Relaxed surfaces of MnPdPt (Pm)

Miller indices refer to the conventional cell with roughly a = 11.2 Å, b = 3.8 Å, c = 8.9 Å, beta = 108.4°. A slab's termination, or an adsorbate's site, needn't be the most stable one. Unless it was free, the lattice is the bulk crystal's, which may come from another functional.

A (10-1) slab (32 Mn, 32 Pd and 32 Pt atoms), relaxed in r2SCAN with the first 48 atoms held:
96
Lattice="3.7851 0 0 0 23.7529 0 0 0 28.1826" pbc="T T F"
Pt 1.893 0 11.113
Pd 0 2.008 11.116
Pd 1.893 3.977 11.079
Pd 0 5.968 11.109
Pt 1.893 7.98 11.102
Mn 0 9.913 11.104
Pt 1.893 11.877 11.113
Pd 0 13.884 11.116
Pd 1.893 15.853 11.079
Pd 0 17.845 11.109
Pt 1.893 19.856 11.102
Mn 0 21.79 11.104
Mn 0 0.053 13.064
Pd 1.893 1.968 13.124
Pd 0 3.98 13.1
Pd 1.893 6.008 13.096
Mn 0 7.903 13.086
Pt 1.893 9.933 13.094
Mn 0 11.93 13.064
Pd 1.893 13.844 13.124
Pd 0 15.856 13.1
Pd 1.893 17.885 13.096
Mn 0 19.779 13.086
Pt 1.893 21.81 13.094
Pt 1.893 0.027 15.07
Mn 0 2.041 15.058
Pd 1.893 3.975 15.103
Pd 0 5.97 15.069
Pt 1.893 7.989 15.067
Mn 0 9.944 15.059
Pt 1.893 11.903 15.07
Mn 0 13.917 15.058
Pd 1.893 15.851 15.103
Pd 0 17.846 15.069
Pt 1.893 19.865 15.067
Mn 0 21.821 15.059
Pt 1.893 2.01 17.008
Pt 1.893 9.927 17.021
Pt 1.893 13.886 17.008
Pt 1.893 21.804 17.021
Mn 0 0.041 17.094
Mn 0 3.991 17.056
Pt 1.893 5.99 17.066
Mn 0 7.939 17.066
Mn 0 11.917 17.094
Mn 0 15.868 17.056
Pt 1.893 17.866 17.066
Mn 0 19.816 17.066
Mn 0 1.984 7.082
Mn 0 5.921 7.135
Pd 0 9.961 7.132
Mn 0 13.86 7.082
Mn 0 17.797 7.135
Pd 0 21.837 7.132
Pd 1.893 7.919 7.173
Pd 1.893 19.795 7.173
Pt 1.893 0.068 7.25
Pt 1.893 3.984 7.269
Pt 1.893 11.944 7.25
Pt 1.893 15.861 7.269
Mn 0 0.002 9.141
Pt 1.893 1.994 9.109
Pt 1.893 6.011 9.078
Mn 0 7.957 9.094
Pt 1.893 9.915 9.14
Mn 0 11.879 9.141
Pt 1.893 13.87 9.109
Pt 1.893 17.887 9.078
Mn 0 19.833 9.094
Pt 1.893 21.791 9.14
Mn 0 3.978 9.192
Mn 0 15.854 9.192
Pd 1.893 0.027 18.992
Pd 0 2.007 19.045
Pt 1.893 4 19
Mn 0 5.973 19.031
Pt 1.893 7.959 19.014
Pd 0 9.94 19.049
Pd 1.893 11.904 18.992
Pd 0 13.883 19.045
Pt 1.893 15.876 19
Mn 0 17.85 19.031
Pt 1.893 19.836 19.014
Pd 0 21.817 19.049
Pt 1.893 5.976 20.908
Pt 1.893 17.852 20.908
Pd 0 0.036 20.998
Pd 1.893 2.08 20.999
Mn 0 3.966 21.004
Mn 0 7.988 21.002
Pd 1.893 9.869 21.018
Pd 0 11.913 20.998
Pd 1.893 13.956 20.999
Mn 0 15.842 21.004
Mn 0 19.864 21.002
Pd 1.893 21.745 21.018

A (001) slab (16 Mn, 16 Pd and 16 Pt atoms, net moment 0.3 μB), relaxed in r2SCAN with the first 18 atoms held:
48
Lattice="3.7851 0 0 0 11.2082 0 0 0 29.6465" pbc="T T F"
Mn 0 0.002 12.715
Pd 0 5.606 12.729
Mn 0 2.837 12.762
Mn 0 8.372 12.762
Pt 1.893 1.376 14.116
Pd 1.893 4.176 14.115
Pd 1.893 7.038 14.107
Pt 1.893 9.832 14.103
Pd 0 2.808 15.532
Pd 0 5.605 15.543
Pd 0 8.405 15.53
Mn 0 0.001 15.553
Pt 1.893 1.385 16.948
Pt 1.893 9.83 16.93
Pd 1.893 4.198 16.982
Pd 1.893 7.017 16.964
Mn 0 2.801 18.291
Mn 0 5.616 18.298
Pd 0 2.797 7.223
Pd 0 5.647 7.185
Mn 0 8.411 7.216
Pd 0 11.164 7.177
Pt 1.893 7.021 8.52
Pt 1.893 9.795 8.538
Pd 1.893 1.372 8.579
Pd 1.893 4.238 8.555
Mn 0 2.813 9.881
Mn 0 5.609 9.934
Mn 0 8.398 9.937
Mn 0 11.202 9.887
Pt 1.893 1.397 11.344
Pt 1.893 4.167 11.31
Pt 1.893 7.031 11.309
Pt 1.893 9.813 11.343
Mn 0 8.404 18.338
Mn 0 11.188 18.322
Pt 1.893 1.405 19.68
Pt 1.893 4.2 19.69
Pt 1.893 6.976 19.706
Pt 1.893 9.82 19.696
Pd 0 8.404 21.139
Mn 0 2.808 21.177
Mn 0 5.652 21.174
Mn 0 11.158 21.169
Pt 1.893 1.42 22.365
Pt 1.893 4.183 22.383
Pd 1.893 9.88 22.446
Pd 1.893 6.935 22.461
